Relaxed structures from a DFT study of these cases:
- a parallel bilayer of InSe in AbbA BccB stacking; under a vertical pressure of 2 GPa, sites lettered from the bottom, anions in capitals
- a parallel bilayer of InSe midway between AbbA BccB and AbbA CaaC stacking; under a vertical pressure of 2 GPa, sites lettered from the bottom, anions in capitals
- a parallel bilayer of InSe in AbbA AbbA stacking; under a vertical pressure of 2 GPa, sites lettered from the bottom, anions in capitals
- a parallel bilayer of InSe sliding from AbbA BccB to AbbA CaaC stacking; under a vertical pressure of 2 GPa, sites lettered from the bottom, anions in capitals
- a parallel bilayer of InSe with its upper layer shifted 1/6 of the cell's long diagonal from AbbA AbbA stacking; under a vertical pressure of 2 GPa, sites lettered from the bottom, anions in capitals
- a parallel bilayer of InSe with its upper layer shifted 5/12 of the cell's long diagonal from AbbA AbbA stacking; under a vertical pressure of 2 GPa, sites lettered from the bottom, anions in capitals

They can include metastable forms, forms that only their symmetry keeps from distorting, and reference structures, such as a clean host or a free molecule. Many lattices were held, and may come from another functional.

A free-standing sheet (4 In and 4 Se atoms), relaxed in r2SCAN+rVV10 under a vertical pressure of 2 GPa:
8
Lattice="3.4685 -2.0026 0 3.4685 2.0026 0 0 0 28" pbc="T T F"
Se 0 0 6.954
In 2.312 0 8.21
In 2.312 0 10.969
Se 0 0 12.234
Se 0 0 15.766
In 2.312 0 17.031
In 2.312 0 19.79
Se 0 0 21.046

A free-standing sheet (4 In and 4 Se atoms), relaxed in r2SCAN+rVV10 with the layers' lateral shift held under a vertical pressure of 2 GPa:
8
Lattice="3.4685 -2.0026 0 3.4685 2.0026 0 0 0 28" pbc="T T F"
Se 0.069 0 7.129
In 2.383 0 8.386
In 2.248 0 11.143
Se 6.862 0 12.406
Se 1.225 0 15.594
In 3.524 0 16.857
In 3.406 0 19.615
Se 1.095 0 20.871

A free-standing sheet (4 In and 4 Se atoms), relaxed in r2SCAN+rVV10 under a vertical pressure of 2 GPa:
8
Lattice="3.4685 -2.0026 0 3.4685 2.0026 0 0 0 28" pbc="T T F"
Se 0 0 7.312
In 2.312 0 8.569
In 2.312 0 11.328
Se 0 0 12.589
Se 2.312 0 15.413
In 4.625 0 16.672
In 4.625 0 19.431
Se 2.312 0 20.687

A free-standing sheet (4 In and 4 Se atoms), relaxed in r2SCAN+rVV10 with the layers' lateral shift held under a vertical pressure of 2 GPa:
8
Lattice="3.4685 -2.0026 0 3.4685 2.0026 0 0 0 28" pbc="T T F"
Se 6.907 0 7.279
In 2.282 0 8.536
In 2.342 0 11.295
Se 0.031 0 12.556
Se 2.866 0 15.445
In 5.187 0 16.705
In 5.223 0 19.464
Se 2.91 0 20.72

A free-standing sheet (4 In and 4 Se atoms), relaxed in r2SCAN+rVV10 with the layers' lateral shift held under a vertical pressure of 2 GPa:
8
Lattice="3.4685 -2.0026 0 3.4685 2.0026 0 0 0 28" pbc="T T F"
Se 6.93 0 7.249
In 2.305 0 8.506
In 2.322 0 11.265
Se 0.005 0 12.526
Se 3.473 0 15.474
In 5.791 0 16.735
In 5.773 0 19.494
Se 3.462 0 20.751

A free-standing sheet (4 In and 4 Se atoms), relaxed in rev-vdW-DF2 under a vertical pressure of 2 GPa:
8
Lattice="3.4942 -2.0174 0 3.4942 2.0174 0 0 0 29" pbc="T T F"
Se 0 0 7.444
In 2.329 0 8.716
In 2.329 0 11.488
Se 0 0 12.772
Se 0 0 16.228
In 2.329 0 17.512
In 2.329 0 20.284
Se 0 0 21.556

A free-standing sheet (4 In and 4 Se atoms), relaxed in rev-vdW-DF2 with the layers' lateral shift held under a vertical pressure of 2 GPa:
8
Lattice="3.4942 -2.0174 0 3.4942 2.0174 0 0 0 29" pbc="T T F"
Se 0.084 0 7.633
In 2.416 0 8.906
In 2.25 0 11.674
Se 6.897 0 12.957
Se 1.246 0 16.043
In 3.56 0 17.326
In 3.42 0 20.094
Se 1.092 0 21.367

A free-standing sheet (4 In and 4 Se atoms), relaxed in rev-vdW-DF2 under a vertical pressure of 2 GPa:
8
Lattice="3.4942 -2.0174 0 3.4942 2.0174 0 0 0 29" pbc="T T F"
Se 0 0 7.817
In 2.329 0 9.09
In 2.329 0 11.86
Se 0 0 13.142
Se 2.329 0 15.861
In 4.659 0 17.139
In 4.659 0 19.909
Se 2.329 0 21.182

A free-standing sheet (4 In and 4 Se atoms), relaxed in rev-vdW-DF2 with the layers' lateral shift held under a vertical pressure of 2 GPa:
8
Lattice="3.4942 -2.0174 0 3.4942 2.0174 0 0 0 29" pbc="T T F"
Se 6.952 0 7.786
In 2.292 0 9.058
In 2.366 0 11.829
Se 0.038 0 13.111
Se 2.884 0 15.891
In 5.223 0 17.171
In 5.264 0 19.941
Se 2.935 0 21.214

A free-standing sheet (4 In and 4 Se atoms), relaxed in rev-vdW-DF2 with the layers' lateral shift held under a vertical pressure of 2 GPa:
8
Lattice="3.4942 -2.0174 0 3.4942 2.0174 0 0 0 29" pbc="T T F"
Se 6.98 0 7.749
In 2.32 0 9.022
In 2.341 0 11.792
Se 0.006 0 13.074
Se 3.5 0 15.926
In 5.836 0 17.208
In 5.814 0 19.978
Se 3.485 0 21.251

A free-standing sheet (4 In and 4 Se atoms), relaxed in optB86b-vdW under a vertical pressure of 2 GPa:
8
Lattice="3.4831 -2.011 0 3.4831 2.011 0 0 0 29" pbc="T T F"
Se 0 0 7.439
In 2.322 0 8.718
In 2.322 0 11.484
Se 0 0 12.773
Se 0 0 16.227
In 2.322 0 17.516
In 2.322 0 20.282
Se 0 0 21.561

A free-standing sheet (4 In and 4 Se atoms), relaxed in optB86b-vdW with the layers' lateral shift held under a vertical pressure of 2 GPa:
8
Lattice="3.4831 -2.011 0 3.4831 2.011 0 0 0 29" pbc="T T F"
Se 0.086 0 7.628
In 2.412 0 8.907
In 2.24 0 11.669
Se 6.872 0 12.957
Se 1.245 0 16.042
In 3.552 0 17.33
In 3.406 0 20.094
Se 1.085 0 21.373

A free-standing sheet (4 In and 4 Se atoms), relaxed in optB86b-vdW under a vertical pressure of 2 GPa:
8
Lattice="3.4831 -2.011 0 3.4831 2.011 0 0 0 29" pbc="T T F"
Se 0 0 7.809
In 2.322 0 9.088
In 2.322 0 11.853
Se 0 0 13.141
Se 2.322 0 15.862
In 4.644 0 17.146
In 4.644 0 19.911
Se 2.322 0 21.19

A free-standing sheet (4 In and 4 Se atoms), relaxed in optB86b-vdW with the layers' lateral shift held under a vertical pressure of 2 GPa:
8
Lattice="3.4831 -2.011 0 3.4831 2.011 0 0 0 29" pbc="T T F"
Se 6.929 0 7.777
In 2.284 0 9.056
In 2.359 0 11.821
Se 0.038 0 13.109
Se 2.874 0 15.893
In 5.206 0 17.178
In 5.248 0 19.944
Se 2.926 0 21.222

A free-standing sheet (4 In and 4 Se atoms), relaxed in optB86b-vdW with the layers' lateral shift held under a vertical pressure of 2 GPa:
8
Lattice="3.4831 -2.011 0 3.4831 2.011 0 0 0 29" pbc="T T F"
Se 6.957 0 7.741
In 2.313 0 9.02
In 2.334 0 11.785
Se 0.006 0 13.073
Se 3.489 0 15.927
In 5.817 0 17.215
In 5.796 0 19.98
Se 3.474 0 21.259

A free-standing sheet (4 In and 4 Se atoms), relaxed in LDA under a vertical pressure of 2 GPa:
8
Lattice="3.422 -1.9757 0 3.422 1.9757 0 0 0 28" pbc="T T F"
Se 0 0 7.056
In 2.281 0 8.315
In 2.281 0 11.03
Se 0 0 12.302
Se 0 0 15.698
In 2.281 0 16.97
In 2.281 0 19.685
Se 0 0 20.944

A free-standing sheet (4 In and 4 Se atoms), relaxed in LDA with the layers' lateral shift held under a vertical pressure of 2 GPa:
8
Lattice="3.422 -1.9757 0 3.422 1.9757 0 0 0 28" pbc="T T F"
Se 0.073 0 7.243
In 2.356 0 8.502
In 2.212 0 11.214
Se 6.765 0 12.485
Se 1.21 0 15.514
In 3.479 0 16.785
In 3.358 0 19.499
Se 1.078 0 20.758

A free-standing sheet (4 In and 4 Se atoms), relaxed in LDA under a vertical pressure of 2 GPa:
8
Lattice="3.422 -1.9757 0 3.422 1.9757 0 0 0 28" pbc="T T F"
Se 0 0 7.444
In 2.281 0 8.703
In 2.281 0 11.418
Se 0 0 12.69
Se 2.281 0 15.313
In 4.563 0 16.581
In 4.563 0 19.296
Se 2.281 0 20.555

A free-standing sheet (4 In and 4 Se atoms), relaxed in LDA with the layers' lateral shift held under a vertical pressure of 2 GPa:
8
Lattice="3.422 -1.9757 0 3.422 1.9757 0 0 0 28" pbc="T T F"
Se 6.809 0 7.411
In 2.245 0 8.67
In 2.317 0 11.385
Se 0.036 0 12.656
Se 2.825 0 15.345
In 5.116 0 16.615
In 5.155 0 19.33
Se 2.873 0 20.589

A free-standing sheet (4 In and 4 Se atoms), relaxed in LDA with the layers' lateral shift held under a vertical pressure of 2 GPa:
8
Lattice="3.422 -1.9757 0 3.422 1.9757 0 0 0 28" pbc="T T F"
Se 6.834 0 7.374
In 2.271 0 8.633
In 2.294 0 11.348
Se 0.007 0 12.619
Se 3.429 0 15.381
In 5.716 0 16.652
In 5.693 0 19.367
Se 3.412 0 20.626

A free-standing sheet (4 In and 4 Se atoms), relaxed in r2SCAN+rVV10 with the layers' lateral shift held under a vertical pressure of 2 GPa:
8
Lattice="3.4685 -2.0026 0 3.4685 2.0026 0 0 0 28" pbc="T T F"
Se 3.462 1.947 7.204
In 2.305 -0.056 8.461
In 2.321 0.05 11.219
Se 3.473 -1.941 12.481
Se 3.473 0.439 15.519
In 5.79 0.45 16.781
In 5.774 0.557 19.539
Se 3.462 0.557 20.796
